Relaxed structures from a DFT study of interstitial H near the interface of Hf0.5Zr0.5O2/SiO2 on Si(001)

They can include metastable forms and reference structures, such as a clean host or a free molecule. Learned potentials proposed many of the starting structures, and made any amorphous part.

A periodic cell (H5Hf17O130Si122Zr16, net moment 1 μB), relaxed in r2SCAN:
290
Lattice="10.8885 0 0 0 10.8885 0 1.0861 -0.355 38.0228" pbc="T T T"
O 2.902 2.723 0.136
O 8.374 8.102 0.201
Si 4.072 3.861 0.28
Si 9.502 9.274 0.262
Si 1.635 1.733 0.414
Si 2.055 7.055 0.375
Si 4.166 9.382 0.411
Si 7.249 6.968 0.504
Si 7.557 1.803 0.564
Si 9.24 3.578 0.599
Si 0.3 8.16 1.536
Si 2.886 0.05 1.6
Si 5.729 2.793 1.647
Si 8.537 0.026 1.713
Si 3.081 5.467 1.719
Si 8.37 5.383 1.794
Si 5.692 8.199 1.751
Si 0.159 2.769 1.858
Si 4.338 1.373 2.963
Si 9.853 6.794 2.99
Si 1.599 9.53 2.996
Si 1.627 4.155 3.075
Si 4.407 6.799 3.13
Si 7.1 9.573 3.051
Si 9.848 1.292 3.195
Si 6.995 4.101 3.16
Si 5.699 0.03 4.383
Si 3.006 2.732 4.37
Si 8.42 2.705 4.446
Si 0.285 5.495 4.439
Si 2.983 8.188 4.389
Si 8.479 8.166 4.366
Si 5.719 5.467 4.535
Si 0.332 10.837 4.491
Si 1.691 1.366 5.787
Si 7.058 1.356 5.788
Si 4.335 4.067 5.799
Si 9.814 4.091 5.777
Si 1.645 6.842 5.788
Si 7.141 6.832 5.804
Si 4.365 9.539 5.765
Si 9.817 9.492 5.793
Si 8.45 -0.009 7.114
Si 0.308 2.729 7.128
Si 2.993 5.454 7.127
Si 5.749 8.186 7.138
Si 3.038 0.015 7.166
Si 5.726 2.728 7.151
Si 8.479 5.45 7.17
Si 0.287 8.16 7.171
Si 4.403 1.376 8.535
Si 9.816 1.359 8.465
Si 1.657 4.104 8.505
Si 7.103 4.074 8.513
Si 4.389 6.779 8.474
Si 1.66 9.525 8.508
Si 7.125 9.535 8.508
Si 9.836 6.802 8.551
Si 11.154 -0.005 9.834
Si 3.041 8.135 9.83
Si 5.8 0.024 9.866
Si 8.479 2.708 9.861
Si 3.053 2.78 9.865
Si 0.304 5.432 9.899
Si 5.745 5.436 9.869
Si 8.464 8.171 9.899
Si 1.646 1.392 11.109
Si 4.457 9.484 11.134
Si 9.809 4.075 11.243
Si 1.689 6.794 11.231
Si 7.096 6.788 11.241
Si 7.158 1.358 11.276
Si 4.429 4.099 11.302
Si 9.815 9.545 11.271
Si 3.062 0.004 12.328
Si 11.191 2.683 12.535
Si 8.448 5.436 12.624
Si 3.07 5.506 12.646
Si 5.777 8.178 12.611
Si 11.216 8.164 12.572
Si 8.448 -0.026 12.709
Si 5.837 2.726 12.663
Si 1.777 9.582 13.741
Si 4.482 1.152 13.772
Si 1.753 3.986 13.838
Si 9.795 6.874 13.896
Si 9.881 1.337 13.986
Si 4.356 6.939 14.044
Si 7.141 4.106 14.117
Si 7.111 9.466 14.126
Si 2.938 2.318 14.968
Si 0.677 0.174 15.142
Si 5.214 10.351 15.235
Si 8.882 2.977 15.315
Si 5.947 5.803 15.317
Si 3.361 8.764 15.257
Si 8.339 7.876 15.451
O 1.754 1.336 15.56
O 10.047 4.058 15.763
Si 0.677 4.71 15.765
O 7.186 6.77 15.761
H 0.607 6.173 15.937
O 3.656 2.884 16.324
O 11.263 10.245 16.533
H 5.481 0.01 16.596
O 8.326 2.245 16.677
O 5.158 5.572 16.73
O 2.551 8.66 16.718
O 8.93 8.259 16.939
O 1.557 4.195 17.061
Si 1.315 9.364 17.538
Si 2.799 3.328 17.632
O 6.133 3.353 17.575
O 9.797 5.982 17.927
Si 7.539 2.713 18.012
Si 5.279 4.638 18.034
H 10.684 3.512 18.1
Si 9.746 7.587 18.183
O 11.236 8.239 18.206
O 2.406 2.047 18.505
O 3.789 4.249 18.525
Si 9.871 4.541 18.693
O 1.954 10.322 18.682
O 8.398 3.845 18.788
O 7.181 1.482 18.963
O 6.045 5.365 19.256
Si 1.954 0.851 19.484
O 8.984 7.817 19.624
O 11.315 1.235 19.884
O 6.521 10.087 20.025
O 10.455 4.852 20.163
Si 7.365 0.576 20.278
O 8.971 0.331 20.434
O 2.851 0.74 20.824
Si 6.276 5.21 20.845
Si 10.259 1.056 21.065
Si 9.157 8.057 21.224
O 7.7 4.721 21.414
O 6.164 6.726 21.43
Hf 5.878 8.83 21.369
O 5.161 4.184 21.45
O 10.306 9.061 21.555
O 6.937 1.269 21.664
O 3.169 5.817 21.708
O 9.941 2.464 21.882
Zr 9.679 4.513 21.893
O 4.004 8.313 21.934
O 7.777 8.577 22.019
O 9.346 6.683 22.121
O 2.746 3.209 22.217
Si 3.792 4.423 22.241
O 1.427 7.71 22.218
O 10.908 0.34 22.372
Si 2.907 7.232 22.428
O 5.281 10.343 22.614
Hf 3.069 1.101 22.758
O 11.253 4.845 23.177
Zr 11.477 9.286 23.158
Zr 7.514 6.624 23.271
O 2.476 10.046 23.286
Hf 6.485 0.899 23.568
O 4.797 1.991 23.617
O 1.522 1.843 23.766
O 3.764 4.651 23.899
O 6.38 5.046 23.873
Hf 10.358 1.584 23.989
O 8.334 1.996 24.02
O 8.804 4.891 23.98
O 5.792 7.648 24.013
O 3.244 7.252 24.098
Hf 1.781 3.854 24.232
Zr 4.335 9.252 24.169
O 11.382 7.89 24.741
O 10.559 -0.216 24.799
Zr 10.352 6.078 24.775
O 8.601 7.451 24.803
O 6.183 10.18 24.912
Hf 4.972 5.989 25.029
O 3.651 0.338 25.131
Zr 7.441 3.647 25.062
O 10.924 3.105 25.305
O 1.312 5.514 25.51
O 6.502 1.713 25.572
Zr 4.466 2.24 25.793
O 2.627 3.049 25.962
O 5.513 4.062 25.982
Hf 2.072 7.346 26.071
O 3.645 8.781 26.096
O 6.61 6.32 26.377
O 3.69 6.066 26.562
O 8.562 9.766 26.566
O 9.708 6.032 26.656
Zr 6.76 -0.23 26.798
Hf 8.226 7.603 26.819
Hf 10.463 10.461 26.85
O 1.396 0.808 26.928
O 1.204 9.148 26.941
O 7.928 3.774 26.965
Zr 2.962 10.492 26.984
O 9.869 1.491 27.116
Hf 0.857 2.746 27.215
O 4.655 0.904 27.411
O 6.455 8.821 27.623
Zr 6.421 4.945 27.944
O 1.812 6.89 28.111
O 9.887 7.948 28.108
O 7.229 1.155 28.231
O 10.322 3.952 28.261
O 2.174 3.784 28.396
Hf 8.813 2.532 28.46
O 4.835 3.663 28.499
Zr 3.282 5.498 28.559
O 7.949 6.199 28.605
Hf 9.882 5.891 28.824
O 5.142 6.421 28.922
O 10.542 10.36 28.941
O 2.711 9.713 28.967
Zr 11.639 8.534 29.063
Zr 5.555 1.892 29.27
O 0.852 1.889 29.435
O 7.233 3.488 29.476
Hf 5.732 8.341 29.466
O 5.362 10.476 29.719
O 3.675 1.504 29.964
O 10.999 6.946 30.208
Hf 2.304 2.97 30.282
O 9.191 1.894 30.351
O 2.858 5.102 30.458
O 7.337 8.208 30.468
Hf 3.562 10.365 30.601
Zr 10.832 0.509 30.675
O 9.493 4.688 30.814
O 4.376 8.478 30.978
O 11.731 9.377 30.985
O 5.79 2.523 31.328
Zr 7.864 3.265 31.493
O 1.923 0.872 31.693
O 0.998 3.692 31.725
Si 10.527 4.516 32.034
Si 7.666 8.432 32.033
O 3.448 3.37 32.165
O 7.04 4.979 32.169
Hf 11.118 7.873 32.233
O 2.355 7.223 32.342
O 9.128 7.881 32.31
O 9.834 0.14 32.396
O 7.417 9.986 32.387
Si 4.787 2.606 32.61
Zr 2.467 5.186 32.563
O 7.744 1.731 32.74
O 11.177 5.824 32.714
O 3.172 9.846 32.777
O 6.464 7.629 32.872
Si 8.353 0.271 33.025
O 4.236 1.119 32.991
Hf 4.022 7.966 33.039
Si 2.718 0.485 33.08
O 4.702 5.967 33.062
O 9.727 3.603 33.152
Si 6.349 5.975 33.204
O 5.414 3.328 33.933
O 11.184 8.725 34.022
O 1.91 0.788 34.411
O 2.401 5.227 34.526
O 8.21 0.074 34.644
O 7.173 5.861 34.61
Si 9.966 3.449 34.809
O 3.382 7.65 34.905
O 11.493 2.892 35.153
O 8.776 2.518 35.346
O 9.249 7.484 35.34
O 3.47 2.568 35.419
O 9.626 4.924 35.368
Si 1.944 1.97 35.532
Si 5.098 2.821 35.466
Si 2.425 6.486 35.544
Si 10.745 8.157 35.458
O 6.181 1.594 35.631
Si 8.48 6.075 35.567
Si 7.792 1.258 35.66
O 11.807 7 35.85
O 5.443 3.84 36.695
O 10.812 9.255 36.686
O 1.878 1.285 37.002
O 2.885 5.913 36.996
O 7.88 6.005 37.076
O 8.165 0.795 37.154
H 5.908 9.592 37.224
H 10.816 3.653 37.296
O 4.177 7.885 37.956

A periodic cell (H5Hf17O130Si122Zr16, net moment 1 μB), relaxed in r2SCAN:
290
Lattice="10.8885 0 0 0 10.8885 0 1.0861 -0.355 38.0228" pbc="T T T"
O 2.857 2.731 0.137
O 8.322 8.113 0.199
Si 4.034 3.858 0.287
Si 9.463 9.272 0.269
Si 1.595 1.733 0.414
Si 2.009 7.053 0.386
Si 4.11 9.39 0.426
Si 7.207 6.97 0.502
Si 7.512 1.801 0.574
Si 9.185 3.579 0.608
Si 0.245 8.15 1.548
Si 2.829 0.054 1.617
Si 8.485 0.021 1.72
Si 5.675 2.784 1.657
Si 3.031 5.463 1.727
Si 5.638 8.194 1.749
Si 8.313 5.384 1.803
Si 0.106 2.763 1.855
Si 4.274 1.379 2.981
Si 9.789 6.795 3.005
Si 1.533 9.533 3.005
Si 1.563 4.156 3.077
Si 4.346 6.803 3.136
Si 7.037 9.572 3.055
Si 9.788 1.294 3.199
Si 6.929 4.103 3.165
Si 5.631 0.026 4.39
Si 2.931 2.737 4.384
Si 8.351 2.704 4.446
Si 0.217 5.488 4.448
Si 2.915 8.189 4.393
Si 8.407 8.165 4.377
Si 5.648 5.465 4.543
Si 0.259 10.836 4.501
Si 1.609 1.37 5.798
Si 6.984 1.36 5.79
Si 4.253 4.078 5.811
Si 9.735 4.089 5.784
Si 1.571 6.843 5.791
Si 7.061 6.835 5.814
Si 4.287 9.541 5.772
Si 9.738 9.495 5.805
Si 8.363 -0.008 7.121
Si 0.215 2.725 7.14
Si 5.639 2.726 7.147
Si 2.911 5.467 7.142
Si 5.663 8.188 7.145
Si 2.953 0.014 7.169
Si 8.394 5.446 7.172
Si 0.207 8.156 7.173
Si 4.316 1.376 8.534
Si 9.717 1.357 8.484
Si 1.562 4.112 8.502
Si 7 4.079 8.509
Si 4.295 6.804 8.5
Si 9.744 6.804 8.548
Si 1.572 9.524 8.511
Si 7.029 9.541 8.514
Si 11.055 -0.025 9.836
Si 2.955 2.78 9.842
Si 5.692 0.017 9.876
Si 8.349 2.701 9.857
Si 5.646 5.441 9.869
Si 11.097 5.439 9.893
Si 2.952 8.172 9.863
Si 8.367 8.171 9.887
Si 1.564 1.374 11.08
Si 9.685 4.075 11.204
Si 1.585 6.816 11.229
Si 6.987 6.809 11.233
Si 4.354 9.523 11.206
Si 7.029 1.352 11.292
Si 4.315 4.101 11.282
Si 9.706 9.532 11.276
Si 2.963 0.07 12.399
Si 11.069 2.653 12.435
Si 8.338 5.448 12.573
Si 2.962 5.51 12.615
Si 5.676 8.174 12.637
Si 11.11 8.171 12.587
Si 8.329 -0.046 12.699
Si 5.672 2.717 12.655
Si 1.531 4.033 13.73
Si 1.669 9.603 13.764
Si 4.274 1.295 13.924
Si 9.795 1.315 13.925
Si 9.727 6.806 13.93
Si 7.003 4.111 14.03
Si 4.242 6.921 14.058
Si 7.001 9.476 14.159
Si 2.63 2.495 15.064
Si 10.927 5.177 15.073
Si 0.559 0.181 15.177
Si 8.739 2.971 15.158
Si 3.28 8.778 15.239
Si 5.094 10.395 15.24
Si 5.844 5.763 15.301
Si 8.233 7.834 15.447
O 1.561 1.393 15.649
O 9.839 4.077 15.716
O 7.056 6.752 15.773
H 0.81 5.81 16.17
O 3.121 3.293 16.406
O 8.219 2.178 16.527
H 5.371 -0.047 16.639
O 11.178 10.248 16.587
O 5.12 5.403 16.73
O 2.495 8.674 16.719
O 8.898 8.07 16.95
Si 1.265 9.354 17.55
O 6.679 3.742 17.94
Si 7.846 2.677 17.989
Si 2.7 3.35 17.955
O 9.981 5.873 18.029
O 1.207 4.056 18.106
Si 5.379 4.72 18.149
Si 9.761 7.505 18.198
O 11.222 8.194 18.206
O 9.495 3.253 18.533
O 2.65 1.875 18.573
H 10.019 2.442 18.733
O 3.957 4.113 18.656
Si 10.699 4.605 18.703
O 1.883 10.258 18.747
O 7.435 1.534 18.992
O 5.916 5.668 19.334
Si 2.018 0.767 19.555
O 8.993 7.752 19.626
O 11.386 1.34 19.873
O 6.639 10.105 19.986
Si 7.51 0.556 20.295
O 10.811 4.781 20.266
O 9.117 0.295 20.414
Si 6.409 5.248 20.834
O 2.85 0.615 20.914
O 7.868 4.58 20.995
Si 10.361 1.055 21.097
Si 9.208 8.037 21.222
Hf 5.995 8.831 21.348
O 5.333 4.197 21.477
O 6.414 6.71 21.545
O 10.418 8.98 21.518
O 7.085 1.247 21.668
O 3.29 5.764 21.714
O 10.012 2.455 21.891
Zr 9.727 4.512 21.893
O 4.145 8.247 21.882
O 7.887 8.651 22.047
O 9.337 6.639 22.087
O 2.899 3.158 22.199
O 1.556 7.676 22.186
Si 3.937 4.379 22.25
O 10.998 0.304 22.369
Si 3.034 7.195 22.412
O 5.418 10.3 22.599
Hf 3.168 1.07 22.837
Zr 0.693 9.23 23.139
O 11.326 4.825 23.174
O 2.571 9.982 23.289
Zr 7.606 6.708 23.407
Hf 6.606 0.875 23.584
O 4.943 1.976 23.586
O 1.591 1.841 23.757
O 3.874 4.606 23.907
O 8.88 4.903 23.945
O 6.487 5.062 23.857
Hf 10.442 1.565 24.016
O 8.428 1.996 24.021
O 3.361 7.225 24.081
O 5.888 7.663 24.084
Hf 1.872 3.848 24.224
Zr 4.427 9.245 24.182
O 11.495 7.848 24.715
Zr 10.454 6.039 24.812
O 10.639 10.647 24.795
O 8.766 7.503 24.853
O 6.251 10.183 24.93
Hf 5.053 5.964 25.04
O 3.715 0.354 25.058
Zr 7.509 3.636 25.074
O 10.993 3.116 25.297
O 1.421 5.5 25.51
O 6.597 1.711 25.573
Zr 4.528 2.227 25.762
O 2.684 3.052 25.966
O 5.598 4.068 25.987
Hf 2.166 7.348 26.081
O 3.726 8.787 26.093
O 6.728 6.309 26.354
O 3.783 6.075 26.571
O 8.625 9.776 26.596
O 9.806 6.014 26.678
Zr 6.797 -0.229 26.832
O 1.454 0.813 26.917
Hf 8.312 7.622 26.864
O 1.267 9.141 26.931
Hf 10.527 10.46 26.854
O 8.014 3.774 26.964
Zr 3.033 10.512 26.968
O 9.934 1.497 27.097
Hf 0.928 2.75 27.214
O 4.766 0.862 27.393
O 6.534 8.799 27.635
Zr 6.501 4.946 27.945
O 1.895 6.89 28.109
O 9.961 7.944 28.121
O 7.308 1.154 28.247
O 10.396 3.946 28.273
O 2.241 3.78 28.4
Hf 8.888 2.525 28.463
O 4.895 3.692 28.509
Zr 3.366 5.484 28.57
O 8.027 6.201 28.61
Hf 9.957 5.879 28.844
O 5.221 6.419 28.922
O 10.609 10.357 28.939
O 2.767 9.724 28.955
Zr 0.829 8.532 29.064
Zr 5.613 1.899 29.25
O 0.904 1.885 29.428
O 7.298 3.489 29.465
Hf 5.784 8.34 29.473
O 5.423 10.473 29.72
O 3.73 1.507 29.936
O 11.077 6.944 30.211
Hf 2.352 2.965 30.283
O 9.253 1.897 30.357
O 2.908 5.107 30.46
O 7.389 8.202 30.469
Hf 3.62 10.371 30.591
Zr 10.886 0.506 30.676
O 9.543 4.696 30.811
O 4.415 8.477 30.974
O 0.899 9.378 30.987
O 5.836 2.531 31.318
Zr 7.911 3.265 31.49
O 1.979 0.88 31.677
O 1.04 3.693 31.724
Si 10.571 4.519 32.036
Si 7.713 8.424 32.035
O 3.49 3.368 32.157
O 7.074 4.976 32.157
Hf 11.164 7.877 32.238
O 2.393 7.226 32.347
O 9.174 7.867 32.304
O 9.878 0.137 32.394
O 7.465 9.977 32.386
Si 4.833 2.61 32.602
Zr 2.511 5.187 32.564
O 7.784 1.725 32.728
O 11.22 5.825 32.718
O 3.216 9.851 32.772
O 6.503 7.624 32.866
Si 8.396 0.267 33.022
O 4.283 1.121 32.981
O 4.733 5.968 33.049
Hf 4.058 7.969 33.043
Si 2.764 0.491 33.071
O 9.755 3.608 33.145
Si 6.38 5.97 33.193
O 5.438 3.337 33.932
O 11.2 8.735 34.025
O 1.935 0.793 34.389
O 2.435 5.227 34.525
O 8.239 0.077 34.641
O 7.193 5.85 34.601
Si 9.982 3.451 34.806
O 3.413 7.645 34.905
O 11.508 2.894 35.144
O 8.789 2.521 35.336
O 9.261 7.48 35.335
O 3.483 2.562 35.409
O 9.643 4.925 35.365
Si 1.956 1.967 35.521
Si 5.109 2.821 35.462
Si 2.445 6.486 35.543
Si 10.754 8.158 35.457
O 6.194 1.594 35.614
Si 8.492 6.072 35.565
Si 7.805 1.261 35.652
O 11.824 7.005 35.834
O 5.436 3.829 36.705
O 10.803 9.245 36.695
O 1.867 1.279 36.986
O 2.877 5.909 37
O 8.156 0.801 37.15
O 7.874 6 37.066
H 5.846 9.605 37.238
H 10.753 3.645 37.299
O 4.113 7.9 37.972

A periodic cell (H5Hf17O130Si122Zr16, charge -1), relaxed in r2SCAN:
290
Lattice="10.8885 0 0 0 10.8885 0 1.0861 -0.355 38.0228" pbc="T T T"
O 2.871 2.744 0.153
O 8.337 8.127 0.204
Si 4.049 3.872 0.289
Si 9.48 9.285 0.259
Si 1.609 1.746 0.426
Si 2.027 7.066 0.379
Si 4.128 9.405 0.428
Si 7.222 6.983 0.504
Si 7.529 1.815 0.573
Si 9.205 3.596 0.61
Si 0.265 8.169 1.544
Si 2.85 0.07 1.625
Si 8.509 0.039 1.718
Si 5.696 2.803 1.659
Si 3.051 5.483 1.727
Si 8.334 5.402 1.807
Si 5.658 8.213 1.754
Si 0.124 2.784 1.864
Si 4.297 1.399 2.987
Si 9.811 6.816 3.006
Si 1.553 9.549 3.009
Si 1.586 4.178 3.082
Si 4.366 6.822 3.14
Si 7.061 9.593 3.057
Si 9.807 1.313 3.205
Si 6.951 4.122 3.171
Si 5.658 0.049 4.396
Si 2.957 2.761 4.391
Si 2.938 8.21 4.401
Si 8.433 8.189 4.382
Si 0.284 -0.03 4.507
Si 8.375 2.726 4.456
Si 0.242 5.514 4.453
Si 5.672 5.489 4.549
Si 1.635 1.394 5.806
Si 7.008 1.384 5.802
Si 4.28 4.103 5.821
Si 9.761 4.115 5.79
Si 1.596 6.867 5.801
Si 7.087 6.859 5.821
Si 9.764 9.52 5.814
Si 4.314 9.565 5.779
Si 8.392 0.019 7.136
Si 2.983 0.042 7.18
Si 0.244 2.755 7.151
Si 5.668 2.754 7.162
Si 2.939 5.495 7.157
Si 8.423 5.474 7.184
Si 0.236 8.183 7.186
Si 5.693 8.216 7.157
Si 9.748 1.388 8.497
Si 1.591 4.14 8.519
Si 7.034 4.107 8.525
Si 4.327 6.833 8.514
Si 1.603 9.553 8.524
Si 7.059 9.569 8.532
Si 4.345 1.405 8.55
Si 9.774 6.832 8.564
Si 11.091 0.012 9.853
Si 5.729 0.054 9.898
Si 8.385 2.733 9.885
Si 2.986 2.811 9.868
Si 5.681 5.472 9.888
Si 11.126 5.468 9.917
Si 2.987 8.205 9.883
Si 8.399 8.201 9.912
Si 1.592 1.409 11.111
Si 9.719 4.107 11.242
Si 1.621 6.845 11.246
Si 4.391 9.563 11.228
Si 7.063 1.388 11.324
Si 4.353 4.131 11.306
Si 7.022 6.833 11.261
Si 9.74 9.575 11.292
Si 3.005 0.115 12.434
Si 11.105 2.687 12.489
Si 2.998 5.537 12.64
Si 8.361 5.47 12.626
Si 11.15 8.216 12.595
Si 8.373 -0.002 12.739
Si 5.712 2.757 12.7
Si 5.721 8.213 12.665
Si 1.584 4.061 13.775
Si 1.702 9.646 13.779
Si 9.773 6.854 13.931
Si 4.311 1.339 13.97
Si 9.82 1.365 13.988
Si 7.035 4.129 14.105
Si 4.283 6.954 14.072
Si 7.051 9.509 14.196
Si 10.989 5.252 15.089
Si 0.597 0.219 15.211
Si 2.686 2.547 15.156
Si 8.771 2.997 15.284
Si 3.312 8.806 15.254
Si 5.135 10.426 15.272
Si 5.868 5.809 15.351
Si 8.304 7.863 15.491
O 9.86 4.174 15.642
O 1.621 1.41 15.666
O 7.103 6.796 15.748
H 0.895 5.902 16.149
O 3.172 3.345 16.474
O 8.324 2.232 16.648
O 11.213 10.242 16.577
H 5.406 -0.024 16.671
O 2.53 8.69 16.717
O 5.133 5.546 16.78
O 8.98 8.069 16.971
O 6.287 3.407 17.624
Si 1.301 9.371 17.566
H 10.582 2.989 17.8
O 10.077 5.831 17.927
Si 2.648 3.54 18.021
Si 7.73 2.788 18.07
O 1.352 4.445 18.142
Si 5.361 4.629 18.09
Si 9.867 7.396 18.186
O 11.274 8.22 18.235
Si 10.505 4.295 18.484
O 2.58 2.032 18.623
O 3.937 4.248 18.727
O 1.968 10.328 18.69
O 8.729 3.809 18.776
O 7.282 1.537 18.998
O 6.182 5.408 19.254
Si 2.031 0.834 19.529
O 9.093 7.624 19.632
O 11.403 1.255 19.934
O 6.605 10.088 20.022
O 10.731 4.531 20.118
Si 7.449 0.584 20.271
O 9.05 0.297 20.43
Si 6.354 5.211 20.835
O 2.91 0.637 20.876
Si 10.321 1.03 21.076
Si 9.272 7.967 21.205
O 5.266 4.154 21.443
Hf 5.972 8.809 21.351
O 7.785 4.799 21.456
O 6.175 6.702 21.46
O 10.39 9.016 21.511
O 7.029 1.236 21.686
Zr 9.807 4.473 21.744
O 3.26 5.778 21.703
O 9.97 2.405 21.937
O 4.089 8.292 21.948
O 7.871 8.477 21.971
O 2.841 3.162 22.204
Si 3.885 4.379 22.225
O 9.506 6.627 22.156
O 1.515 7.674 22.195
O 10.965 0.291 22.377
Si 2.993 7.196 22.413
O 5.384 10.292 22.617
Hf 3.135 1.055 22.785
O 11.311 4.777 23.144
Zr 11.547 9.244 23.13
Zr 7.589 6.528 23.217
O 2.545 9.995 23.309
Hf 6.556 0.863 23.577
O 4.874 1.959 23.621
O 1.58 1.817 23.756
O 3.838 4.605 23.889
O 6.438 4.989 23.884
Hf 10.41 1.562 23.973
O 8.863 4.826 23.995
O 5.868 7.592 24.021
O 8.386 1.939 24.059
O 3.312 7.206 24.089
Hf 1.847 3.825 24.204
Zr 4.42 9.189 24.152
Zr 10.404 6.034 24.714
O 11.438 7.858 24.713
O 8.649 7.396 24.77
O 10.618 10.646 24.796
O 6.236 10.141 24.924
Hf 5.036 5.953 25.023
O 3.706 0.324 25.124
Zr 7.517 3.612 25.063
O 10.985 3.074 25.3
O 1.367 5.485 25.471
O 6.554 1.673 25.596
Zr 4.526 2.22 25.786
O 2.682 3.022 25.955
O 5.577 4.035 26.005
Hf 2.117 7.314 26.045
O 3.692 8.749 26.078
O 6.659 6.298 26.387
O 3.737 6.036 26.556
O 9.774 6.013 26.625
O 8.615 9.73 26.552
Zr 6.823 -0.251 26.796
Hf 8.287 7.563 26.776
Hf 10.515 10.432 26.829
O 1.446 0.782 26.932
O 1.255 9.122 26.927
O 7.982 3.748 26.98
Zr 3.018 10.467 26.954
O 9.915 1.462 27.118
Hf 0.908 2.72 27.191
O 4.693 0.888 27.418
O 6.494 8.809 27.626
Zr 6.471 4.92 27.942
O 1.84 6.85 28.092
O 9.945 7.928 28.084
O 7.275 1.127 28.25
O 10.377 3.925 28.255
O 2.22 3.757 28.39
Hf 8.864 2.509 28.457
O 4.876 3.65 28.517
Zr 3.328 5.473 28.543
O 8.015 6.166 28.593
Hf 9.946 5.874 28.787
O 5.183 6.405 28.924
O 10.59 10.335 28.938
Zr 11.69 8.514 29.045
O 2.765 9.68 28.95
Zr 5.592 1.867 29.269
O 0.891 1.866 29.446
O 7.274 3.459 29.481
Hf 5.763 8.328 29.455
O 5.391 10.463 29.734
O 3.709 1.487 29.974
O 11.036 6.937 30.201
Hf 2.34 2.955 30.276
O 9.233 1.871 30.357
O 2.879 5.096 30.451
O 7.366 8.197 30.462
Hf 3.583 10.345 30.593
Zr 10.868 0.487 30.668
O 9.53 4.663 30.812
O 4.406 8.462 30.981
O 0.905 9.36 30.978
O 5.826 2.504 31.337
Zr 7.903 3.248 31.483
O 1.957 0.856 31.7
O 1.035 3.676 31.732
Si 10.562 4.501 32.031
Si 7.697 8.418 32.025
O 3.485 3.365 32.159
O 7.071 4.961 32.168
Hf 11.15 7.861 32.215
O 2.384 7.215 32.344
O 9.159 7.867 32.301
O 9.869 0.113 32.399
O 7.449 9.969 32.393
Si 4.819 2.599 32.612
Zr 2.498 5.177 32.551
O 7.786 1.718 32.743
O 11.209 5.813 32.706
O 3.214 9.84 32.789
O 6.497 7.614 32.866
Si 8.39 0.255 33.025
O 4.263 1.123 33.02
Hf 4.053 7.957 33.031
Si 2.751 0.477 33.086
O 4.729 5.956 33.056
O 9.76 3.597 33.157
Si 6.376 5.96 33.195
O 5.431 3.332 33.94
O 11.201 8.715 34.014
O 1.931 0.78 34.414
O 2.424 5.222 34.523
O 8.234 0.068 34.65
O 7.19 5.849 34.608
Si 9.984 3.446 34.81
O 3.409 7.643 34.904
O 11.508 2.888 35.162
O 8.793 2.516 35.349
O 9.263 7.477 35.339
O 3.482 2.561 35.431
O 9.64 4.919 35.376
Si 10.759 8.152 35.448
Si 1.957 1.962 35.533
Si 5.109 2.819 35.467
Si 2.445 6.483 35.536
O 6.195 1.594 35.629
Si 8.492 6.07 35.566
Si 7.806 1.257 35.656
O 11.825 7.001 35.845
O 5.442 3.834 36.706
O 10.81 9.248 36.683
O 1.873 1.282 37.006
O 2.889 5.918 36.998
O 7.88 6.009 37.073
O 8.162 0.803 37.158
H 5.865 9.623 37.242
H 10.781 3.668 37.306
O 4.134 7.914 37.971
